Relaxed point defects in SiSTe (Pnnn)

Each is one defect in a periodic cell, named by the atoms that it adds and removes. Nearby atoms may have rearranged, and its site needn't be the most stable one. Unless it was free, the lattice is the bulk crystal's, which may come from another functional.

One S vacancy (S15Si16Te16, charge +2), relaxed in r2SCAN+rVV10:
47
Lattice="0 -10.5578 0 -11.2605 0 0 0 0 -11.942" pbc="T T T"
Si -0.395 -0.339 -11.577
S -1.021 -6.51 -10.574
S -10.047 -4.144 -10.588
Te -4.307 -4.076 -10.461
Te -7.08 -1.285 -10.469
S -1.688 -1.616 -10.391
Te -3.955 -9.047 -10.341
Te -6.465 -6.063 -10.346
Si -11.19 -5.299 -9.175
Si -0.35 -0.289 -9.23
Si -5.702 -2.564 -8.823
Si -5.276 -7.718 -8.691
Te -1.499 -9.325 -7.569
S -6.675 -8.846 -7.555
Te -9.737 -6.559 -7.566
Te -1.448 -4.036 -7.618
Te -9.866 -1.19 -7.619
S -6.801 -3.786 -7.479
S -4.471 -1.493 -7.474
S -4.29 -6.65 -7.16
Si -5.61 -2.674 -6.082
Si -5.646 -7.831 -5.975
Si -11.237 -5.279 -5.988
Si -0.024 -0.011 -5.864
S -4.453 -3.831 -4.728
S -6.774 -1.537 -4.721
S -4.626 -9.087 -4.604
S -6.859 -6.714 -4.63
Te -1.434 -6.596 -4.402
Te -9.825 -3.951 -4.367
Te -1.529 -1.239 -4.219
Te -9.811 -9.424 -4.116
Si -5.63 -2.704 -3.333
Si -5.676 -7.83 -3.224
Si -11.255 -5.297 -2.796
Si -0.083 -0.074 -2.482
Te -3.999 -6.537 -1.829
Te -7.207 -3.951 -1.777
Te -4.176 -1.436 -1.704
Te -7.064 -8.967 -1.431
S -10.078 -6.458 -1.424
S -1.142 -4.179 -1.365
S -1.297 -9.548 -1.035
S -10.251 -1.22 -0.995
Si -5.777 -2.627 -0.212
Si -5.318 -7.747 -0.088
Si -11.195 -5.313 -0.02

One S vacancy (S15Si16Te16), loosely relaxed in r2SCAN+rVV10:
47
Lattice="0 -10.5578 0 -11.2605 0 0 0 0 -11.942" pbc="T T T"
Si -5.64 -8.019 -11.931
Si -0.182 -0.067 -11.542
S -0.969 -6.553 -10.604
S -10.043 -4.149 -10.578
Te -4.291 -4.069 -10.475
Te -7.146 -1.391 -10.497
S -1.447 -1.382 -10.413
Te -4.122 -9.2 -10.286
Te -7.26 -6.916 -10.345
Si -11.165 -5.339 -9.184
Si -0.216 -0.043 -9.22
Si -5.679 -2.673 -8.914
Si -5.673 -7.991 -8.723
Te -1.472 -4.1 -7.666
S -4.43 -1.543 -7.579
Te -9.824 -1.069 -7.582
Te -1.541 -9.202 -7.543
Te -9.696 -6.547 -7.541
S -6.859 -3.711 -7.456
S -4.583 -6.717 -7.378
S -6.726 -9.16 -7.267
Si -5.603 -2.594 -6.147
Si -11.237 -5.267 -6.004
Si -11.258 -10.397 -5.878
Si -5.624 -7.902 -5.949
S -4.459 -3.757 -4.777
S -6.676 -1.382 -4.762
S -4.395 -8.974 -4.582
S -6.798 -6.776 -4.574
Te -1.45 -6.505 -4.37
Te -9.783 -3.93 -4.42
Te -9.739 -9.267 -4.158
Te -1.431 -1.069 -4.177
Si -5.588 -2.597 -3.363
Si -5.621 -7.911 -3.179
Si -11.193 -5.253 -2.809
Si -11.235 -10.435 -2.466
Te -7.177 -3.821 -1.843
Te -4.099 -1.466 -1.677
Te -7.066 -9.293 -1.647
Te -4.193 -6.649 -1.546
S -9.99 -6.402 -1.447
S -1.087 -4.166 -1.364
S -1.128 -9.313 -1.019
S -10.13 -1.032 -1.005
Si -5.681 -2.698 -0.147
Si -11.154 -5.318 -0.029

One S vacancy (S15Si16Te16, charge +2), loosely relaxed in HSE06:
47
Lattice="0 -10.5578 0 -11.2605 0 0 0 0 -11.942" pbc="T T T"
Si -0.352 -0.307 -11.563
S -1.016 -6.506 -10.565
S -10.042 -4.181 -10.592
Te -4.38 -4.138 -10.454
Te -7.092 -1.338 -10.476
Te -6.453 -6.057 -10.36
S -1.636 -1.581 -10.388
Te -3.969 -9.026 -10.339
Si -11.182 -5.307 -9.168
Si -0.324 -0.256 -9.232
Si -5.755 -2.601 -8.815
Si -5.261 -7.706 -8.687
Te -1.506 -9.313 -7.585
S -6.685 -8.792 -7.563
Te -9.748 -6.543 -7.554
Te -1.423 -4.038 -7.629
Te -9.875 -1.168 -7.611
S -6.837 -3.791 -7.45
S -4.487 -1.548 -7.501
S -4.278 -6.654 -7.154
Si -5.611 -2.691 -6.076
Si -5.646 -7.812 -5.967
Si -11.24 -5.27 -5.995
Si -0.056 -10.556 -5.888
S -4.455 -3.838 -4.726
S -6.742 -1.546 -4.705
S -4.643 -9.073 -4.596
S -6.854 -6.714 -4.615
Te -1.426 -6.57 -4.414
Te -9.842 -3.958 -4.373
Te -1.511 -1.221 -4.215
Te -9.866 -9.426 -4.143
Si -5.619 -2.724 -3.323
Si -5.674 -7.816 -3.211
Si -11.255 -5.298 -2.808
Si -0.085 -0.058 -2.485
Te -3.985 -6.54 -1.835
Te -7.205 -3.957 -1.793
Te -4.177 -1.488 -1.681
Te -7.034 -8.936 -1.415
S -10.08 -6.447 -1.435
S -1.138 -4.205 -1.366
S -1.267 -9.538 -1.025
S -10.243 -1.187 -1.006
Si -5.799 -2.658 -0.22
Si -5.287 -7.736 -0.102
Si -11.197 -5.328 -0.022

One S vacancy (S15Si16Te16), relaxed in HSE06:
47
Lattice="0 -10.5578 0 -11.2605 0 0 0 0 -11.942" pbc="T T T"
Si -5.653 -8.031 -11.925
Si -0.192 -0.072 -11.552
S -0.96 -6.548 -10.601
S -10.042 -4.164 -10.577
Te -4.33 -4.072 -10.474
Te -7.111 -1.405 -10.508
S -1.444 -1.371 -10.41
Te -4.14 -9.195 -10.285
Te -7.25 -6.927 -10.343
Si -11.163 -5.339 -9.183
Si -0.209 -0.04 -9.232
Si -5.685 -2.681 -8.906
Si -5.681 -7.993 -8.731
Te -1.439 -4.091 -7.67
Te -1.503 -9.208 -7.562
S -4.441 -1.558 -7.573
Te -9.844 -1.048 -7.592
Te -9.711 -6.522 -7.54
S -4.594 -6.725 -7.392
S -6.851 -3.704 -7.438
S -6.73 -9.145 -7.27
Si -5.601 -2.594 -6.13
Si -5.624 -7.898 -5.955
Si -11.231 -5.252 -6.003
Si -0.001 -10.399 -5.882
S -4.453 -3.741 -4.76
S -6.669 -1.39 -4.744
S -4.391 -8.956 -4.592
S -6.79 -6.79 -4.569
Te -1.424 -6.486 -4.378
Te -9.804 -3.932 -4.405
Te -9.768 -9.268 -4.163
Te -1.413 -1.057 -4.17
Si -5.586 -2.6 -3.349
Si -5.611 -7.912 -3.179
Si -11.201 -5.245 -2.807
Si -11.235 -10.437 -2.475
Te -7.151 -3.832 -1.848
Te -7.044 -9.289 -1.66
Te -4.106 -1.488 -1.682
Te -4.235 -6.654 -1.524
S -9.998 -6.388 -1.452
S -1.089 -4.176 -1.356
S -1.133 -9.332 -1.031
S -10.132 -1.018 -1.011
Si -5.678 -2.708 -0.155
Si -11.154 -5.319 -0.026
